Relaxed structures: P42/nmc HfO2(001) on C2/m MgV2O6(001)

5 cells of HfO2(001) on 4 of MgV2O6(001), with [100] along [010]; the film is strained by +3.7% and −2.7% in the plane and +0.1% along its normal. The learned potential PET-MAD placed the film on the substrate, for up to three pairs of terminations. DFT then relaxed up to 6 Å on each side of the interface, with the rest of the substrate held and the rest of the film rigid, and the same atoms of each slab alone.

The interface (35 Hf, 12 Mg, 142 O and 24 V atoms), relaxed in r2SCAN+rVV10:
213
Lattice="3.4688 0 0 0 18.4847 0 0 0 50.4" pbc="T T F"
O 1.735 1.05 6.881
O 0.001 5.671 6.881
O 1.735 10.292 6.881
O 0.001 14.914 6.881
V 0.003 1.285 7.528
V 1.738 5.907 7.528
V 0.003 10.528 7.528
V 1.738 15.149 7.528
O 0.004 2.837 8.006
O 1.739 7.458 8.006
O 0.004 12.079 8.006
O 1.739 16.701 8.006
O 0.003 0.369 8.928
O 1.738 4.99 8.928
O 0.003 9.611 8.928
O 1.738 14.233 8.928
Mg 3.466 3.938 9.69
Mg 1.731 8.56 9.69
Mg 3.466 13.181 9.69
Mg 1.731 17.802 9.69
O 1.736 2.803 10.395
O 0.001 7.424 10.395
O 1.736 12.045 10.395
O 0.001 16.667 10.395
O 1.736 0.354 11.432
O 0.001 4.976 11.432
O 1.736 9.597 11.432
O 0.001 14.218 11.432
V 1.736 1.974 11.839
V 0.002 6.595 11.839
V 1.736 11.216 11.839
V 0.002 15.837 11.839
O 0 2.224 12.384
O 1.734 6.846 12.384
O 0 11.467 12.384
O 1.734 16.088 12.384
O 1.734 3.664 13.132
O 0 8.285 13.132
O 1.734 12.906 13.132
O 0 17.527 13.132
V 0 3.927 13.666
V 1.734 8.548 13.666
V 0 13.169 13.666
V 1.734 17.79 13.666
O 1.734 0.936 14.062
O 0 5.557 14.062
O 1.734 10.178 14.062
O 0 14.8 14.062
O 0 3.097 15.123
O 1.734 7.718 15.123
O 0 12.339 15.123
O 1.734 16.96 15.123
Mg 1.734 1.963 15.797
Mg 0 6.584 15.797
Mg 1.734 11.205 15.797
Mg 0 15.826 15.797
O 0 0.829 16.471
O 1.734 5.45 16.471
O 0 10.071 16.471
O 1.734 14.692 16.471
O 1.734 2.989 17.532
O 0 7.611 17.532
O 1.734 12.232 17.532
O 0 16.853 17.532
V 0 -0.001 17.928
V 1.734 4.62 17.928
V 0 9.241 17.928
V 1.734 13.862 17.928
O 1.734 0.262 18.462
O 0 4.883 18.462
O 1.734 9.504 18.462
O 0 14.125 18.462
O 0 1.701 19.21
O 1.734 6.322 19.21
O 0 10.943 19.21
O 1.734 15.565 19.21
V 1.729 11.228 19.74
V 1.741 1.92 19.786
V 3.468 6.576 19.756
V 0.008 15.8 19.752
O 3.405 8.191 20.152
O 1.762 12.851 20.16
O 3.468 17.422 20.176
O 1.742 3.497 20.309
O 1.77 0.968 21.177
O 3.451 5.747 21.206
O 1.7 10.425 21.174
O 0.055 14.958 21.177
Mg 0.04 0.044 21.848
Mg 2.998 9.103 21.917
Mg 1.933 13.825 21.927
Mg 1.793 4.662 22.028
O 1.181 8.19 22.626
O 0.095 3.762 22.947
O 0.311 12.926 22.856
O 0.433 17.1 23.161
O 0.164 1.263 23.383
O 3.437 10.415 23.368
O 2.046 15.031 23.546
O 1.587 5.831 23.666
V 1.257 7.358 24.109
V 0.189 11.814 24.127
V 0.188 2.656 24.212
V 0.954 16.02 24.288
O 2.811 7.995 24.667
O 2.025 12.219 24.827
O 1.958 2.622 24.923
O 2.036 16.794 25.431
O 0.419 14.842 25.792
O 0.274 4.085 25.874
O 0.367 10.862 25.933
O 0.346 0.528 25.951
O 0.94 7.023 26.023
Hf 2.074 0.152 26.827
Hf 2.005 3.826 26.847
Hf 2.662 7.507 26.897
Hf 2.099 11.272 26.861
Hf 2.176 15.088 26.913
O 2.263 9.372 27.699
O 2.203 13.143 27.678
O 2.186 2.018 27.772
O 2.332 5.693 27.806
O 2.223 16.833 27.922
O 0.473 14.964 28.426
O 0.507 0.139 28.529
O 0.546 3.837 28.509
O 0.517 11.261 28.472
O 0.523 7.548 28.553
Hf 0.503 2.02 29.388
Hf 0.503 5.696 29.409
Hf 0.511 9.437 29.386
Hf 0.498 13.145 29.359
Hf 0.49 16.847 29.441
O 2.233 12.741 30.333
O 2.232 1.623 30.399
O 2.245 5.315 30.417
O 2.244 9.057 30.368
O 2.227 16.381 30.446
O 0.501 3.258 31.173
O 0.506 6.968 31.177
O 0.504 10.665 31.168
O 0.501 14.325 31.158
O 0.498 18.054 31.181
Hf 2.236 2.842 32.176
Hf 2.236 6.539 32.176
Hf 2.236 10.236 32.176
Hf 2.236 13.933 32.176
Hf 2.236 17.63 32.176
O 2.236 0.993 33.172
O 2.236 4.69 33.172
O 2.236 8.387 33.172
O 2.236 12.084 33.172
O 2.236 15.781 33.172
O 0.502 2.841 33.71
O 0.502 6.538 33.71
O 0.502 10.235 33.71
O 0.502 13.932 33.71
O 0.502 17.629 33.71
Hf 0.502 0.993 34.707
Hf 0.502 4.69 34.707
Hf 0.502 8.387 34.707
Hf 0.502 12.084 34.707
Hf 0.502 15.781 34.707
O 2.237 0.993 35.78
O 2.237 4.69 35.78
O 2.237 8.387 35.78
O 2.237 12.084 35.78
O 2.237 15.781 35.78
O 0.502 2.841 36.26
O 0.502 6.538 36.26
O 0.502 10.235 36.26
O 0.502 13.932 36.26
O 0.502 17.629 36.26
Hf 2.236 2.842 37.333
Hf 2.236 6.539 37.333
Hf 2.236 10.236 37.333
Hf 2.236 13.933 37.333
Hf 2.236 17.63 37.333
O 2.235 0.993 38.297
O 2.235 4.69 38.297
O 2.235 8.387 38.297
O 2.235 12.084 38.297
O 2.235 15.781 38.297
O 0.497 2.843 38.936
O 0.497 6.539 38.936
O 0.497 10.236 38.936
O 0.497 13.933 38.936
O 0.497 17.63 38.936
Hf 0.488 0.994 39.882
Hf 0.488 4.691 39.882
Hf 0.488 8.388 39.882
Hf 0.488 12.085 39.882
Hf 0.488 15.782 39.882
O 2.224 1.008 40.89
O 2.224 4.705 40.89
O 2.224 8.402 40.89
O 2.224 12.099 40.89
O 2.224 15.796 40.89
O 0.49 2.86 41.64
O 0.49 6.557 41.64
O 0.49 10.254 41.64
O 0.49 13.951 41.64
O 0.49 17.648 41.64
Hf 2.223 2.855 42.612
Hf 2.223 6.552 42.612
Hf 2.223 10.248 42.612
Hf 2.223 13.946 42.612
Hf 2.223 17.642 42.612
O 2.219 1.007 43.488
O 2.219 4.704 43.488
O 2.219 8.401 43.488
O 2.219 12.098 43.488
O 2.219 15.795 43.488

The strained slab of P42/nmc HfO2(001) alone (35 Hf and 70 O atoms), relaxed in r2SCAN+rVV10:
105
Lattice="3.4688 0 0 0 18.4847 0 0 0 30.72" pbc="T T F"
O 0.511 0.192 6.567
O 0.501 3.889 6.567
O 0.516 7.585 6.567
O 0.503 11.283 6.567
O 0.508 14.98 6.567
Hf 2.245 0.189 7.548
Hf 2.233 3.886 7.548
Hf 2.253 7.583 7.548
Hf 2.236 11.28 7.548
Hf 2.242 14.977 7.548
O 2.242 2.037 8.408
O 2.242 5.733 8.409
O 2.242 9.43 8.408
O 2.242 13.127 8.408
O 2.242 16.824 8.409
O 0.507 0.171 9.193
O 0.511 3.868 9.193
O 0.505 7.565 9.193
O 0.51 11.262 9.193
O 0.508 14.959 9.193
Hf 0.512 2.052 10.07
Hf 0.511 5.749 10.07
Hf 0.512 9.445 10.07
Hf 0.512 13.142 10.07
Hf 0.511 16.839 10.07
O 2.245 1.641 11.052
O 2.246 5.338 11.053
O 2.245 9.035 11.052
O 2.246 12.732 11.052
O 2.245 16.429 11.052
O 0.512 3.249 11.868
O 0.512 6.947 11.868
O 0.512 10.643 11.868
O 0.512 14.34 11.868
O 0.512 18.037 11.868
Hf 2.246 2.816 12.864
Hf 2.246 6.512 12.864
Hf 2.246 10.209 12.864
Hf 2.246 13.906 12.864
Hf 2.246 17.603 12.864
O 2.246 0.967 13.86
O 2.246 4.664 13.86
O 2.246 8.361 13.86
O 2.246 12.058 13.86
O 2.246 15.755 13.86
O 0.512 2.815 14.398
O 0.512 6.512 14.398
O 0.512 10.209 14.398
O 0.512 13.906 14.398
O 0.512 17.602 14.398
Hf 0.512 0.967 15.394
Hf 0.512 4.663 15.394
Hf 0.512 8.361 15.394
Hf 0.512 12.057 15.394
Hf 0.512 15.754 15.394
O 2.247 0.967 16.467
O 2.247 4.664 16.467
O 2.247 8.361 16.467
O 2.247 12.058 16.467
O 2.247 15.755 16.467
O 0.512 2.815 16.947
O 0.512 6.512 16.947
O 0.512 10.209 16.947
O 0.512 13.906 16.947
O 0.512 17.603 16.947
Hf 2.246 2.816 18.02
Hf 2.246 6.512 18.02
Hf 2.246 10.209 18.02
Hf 2.246 13.906 18.02
Hf 2.246 17.603 18.02
O 2.245 0.967 18.985
O 2.245 4.664 18.985
O 2.245 8.361 18.985
O 2.245 12.058 18.985
O 2.245 15.755 18.985
O 0.507 2.816 19.623
O 0.507 6.513 19.623
O 0.507 10.21 19.623
O 0.507 13.907 19.623
O 0.507 17.604 19.623
Hf 0.498 0.967 20.569
Hf 0.498 4.664 20.569
Hf 0.498 8.361 20.569
Hf 0.498 12.058 20.569
Hf 0.498 15.755 20.569
O 2.234 0.982 21.578
O 2.234 4.678 21.578
O 2.234 8.375 21.578
O 2.234 12.072 21.578
O 2.234 15.769 21.578
O 0.5 2.834 22.328
O 0.5 6.53 22.328
O 0.5 10.227 22.328
O 0.5 13.924 22.328
O 0.5 17.621 22.328
Hf 2.233 2.828 23.3
Hf 2.233 6.525 23.3
Hf 2.233 10.222 23.3
Hf 2.233 13.919 23.3
Hf 2.233 17.616 23.3
O 2.229 0.981 24.176
O 2.229 4.678 24.176
O 2.229 8.375 24.176
O 2.229 12.072 24.176
O 2.229 15.769 24.176
